Relaxed surfaces of Cu2CdSiTe2S2 (Fmm2)

Miller indices refer to the conventional cell with roughly a = 8.1 Å, b = 8.1 Å, c = 11.3 Å. A slab's termination, or an adsorbate's site, needn't be the most stable one. Unless it was free, the lattice is the bulk crystal's, which may come from another functional.

A (001) slab (3 Cd, 6 Cu, 6 S, 3 Si and 6 Te atoms), relaxed in r2SCAN with the first 12 atoms held:
24
Lattice="5.8201 0 0 -0.0496 5.8199 0 0 0 30.8863" pbc="T T F"
Cu 2.91 0 12.692
Cu -0.025 2.91 12.692
S 1.236 1.247 13.733
S 4.534 4.573 13.733
Si 0 0 15.019
Cd 2.885 2.91 14.978
Te 4.464 1.345 16.642
Te 1.307 4.475 16.642
Cu 2.91 0 18.194
Cu -0.025 2.91 18.194
S 1.649 1.663 19.235
S 4.122 4.157 19.235
Cu 2.91 0 8.155
S 1.642 1.722 8.184
S 4.128 4.097 8.184
Cd 0 0 9.449
Si 2.885 2.91 9.501
Te 4.246 1.57 11.148
Te 1.524 4.25 11.148
Cd 0 0 20.542
Si 2.885 2.91 20.508
Te 4.425 1.808 22.189
Te 1.345 4.012 22.189
Cu 2.91 0 22.415

A (001) slab (3 Cd, 6 Cu, 6 S, 3 Si and 6 Te atoms), relaxed in r2SCAN with the first 8 atoms held:
24
Lattice="5.8201 0 0 -0.0496 5.8199 0 0 0 29.3343" pbc="T T F"
Cu 2.91 0 12.692
Cu -0.025 2.91 12.692
S 1.236 1.247 13.733
S 4.534 4.573 13.733
Si 0 0 15.019
Cd 2.885 2.91 14.978
Te 4.464 1.345 16.642
Te 1.307 4.475 16.642
S 1.717 1.731 8.031
S 4.054 4.088 8.031
Cu 2.91 0 8.966
Cu -0.025 2.91 8.966
Cd 0 0 9.137
Si 2.885 2.91 9.419
Te 4.278 1.529 11.043
Te 1.493 4.291 11.043
Cu 2.91 0 18.252
Cu -0.025 2.91 18.252
S 1.648 1.662 19.221
S 4.123 4.158 19.221
Si 2.885 2.91 20.544
Cd 0 0 20.613
Te 4.211 1.596 22.172
Te 1.56 4.224 22.172

A (111) slab (6 Cd, 12 Cu, 12 S, 6 Si and 12 Te atoms), relaxed in r2SCAN with the first 22 atoms held:
48
Lattice="6.8604 0 0 -1.965 10.5607 0 0 0 29.814" pbc="T T F"
Te 3.151 3.269 11.729
Te -1.262 8.549 11.729
Cd 6.229 0.347 12.335
Cd 1.816 5.628 12.335
S -0.581 4.921 13.223
S 1.867 10.202 13.223
Cu 3.172 1.792 13.838
Cu -1.241 7.072 13.838
Te 0.703 1.469 14.496
Te 3.151 6.749 14.496
Si -0.598 3.567 14.926
Si 1.849 8.847 14.926
S 4.182 3.169 15.427
S -0.231 8.449 15.427
Cu 3.172 5.027 16.411
Cu -1.241 10.307 16.411
Te 0.703 4.458 16.874
Te 3.151 9.739 16.874
Cd 3.781 1.537 17.479
Cd -0.631 6.817 17.479
S 1.384 0.83 18.367
S 3.832 6.111 18.367
S 1.762 3.993 8.279
S 4.248 9.081 8.268
Cd -0.088 8.464 8.69
Te 3.116 0.46 8.986
Te 5.332 5.566 8.977
Cu 0.941 5.9 9.218
Cu 5.659 0.411 9.314
Si 1.743 2.547 9.743
Si 4.165 7.64 9.827
S -0.295 2.1 10.406
S 2.105 7.389 10.447
Cu 5.536 4.09 11.112
Cu 1.142 9.469 11.113
Cu 3.209 8.222 18.941
Cu 0.644 2.976 19.021
Te 0.718 7.964 19.596
Te 5.037 2.607 19.766
Si -0.643 10.098 20.047
Si 3.72 4.794 20.118
S 4.2 9.483 20.548
S 1.741 4.227 20.624
Cu 4.552 0.425 21.047
Cu 0.271 5.87 20.991
Cd -1.028 8.128 22.219
Te 2.318 0.18 22.267
Te 4.954 5.5 22.297

A (113) slab (4 Cd, 8 Cu, 8 S, 4 Si and 8 Te atoms), relaxed in r2SCAN with the first 12 atoms held:
32
Lattice="5.8201 0 0 -2.8357 10.3191 0 0 0 26.3142" pbc="T T F"
Te 1.579 3.419 11.249
Cu 0.025 5.384 11.845
S 1.286 7.346 11.839
Si 0.05 9.087 12.262
Te 4.241 0.771 12.918
Cu 2.91 2.922 13.396
S -1.236 4.532 13.612
Cd 2.935 6.603 13.779
Te -1.307 8.815 14.352
Cu -0.025 0.461 14.948
S 1.236 2.423 14.942
Si 0 4.163 15.365
S 1.757 3.966 7.475
Te 1.978 8.603 7.578
Cu 0.078 2.776 8.116
Cd 0.732 6.278 8.203
S 4.096 1.807 8.764
Cu 0.537 9.881 9.125
Si 3.008 3.647 9.192
Te -1.563 5.773 9.786
Cu 2.513 7.828 9.945
S -1.163 9.39 10.501
Cd 0.06 1.11 10.681
Te 1.337 6.202 15.998
Cu 0.029 8.365 16.499
S 1.605 10.051 16.694
Cd 2.707 2.016 17.079
Cu 3.452 6.03 17.286
Te 4.679 3.878 17.587
Si -2.502 9.741 17.868
S -1.561 7.905 18.088
Te 1.282 1.113 19.295
